Relaxed crystal structures

GdB2 (C2/m), relaxed in r2SCAN:
{"group": "C2/m", "cell": {"a": 11.683, "b": 3.472, "c": 3.923, "beta": 101.54}, "sites": [["Gd", "4i", 0.1221, 0, 0.4097], ["B", "4i", 0.2926, 0, 0.028], ["B", "4i", 0.4429, 0, 0.0849]]}

ScB2 (I41/amd), no spin, relaxed in r2SCAN:
{"group": "I4_1/amd", "origin": 2, "cell": {"a": 3.307, "c": 10.989}, "sites": [["Sc", "4a", 0, 0.75, 0.125], ["B", "8e", 0, 0.25, 0.2935]]}
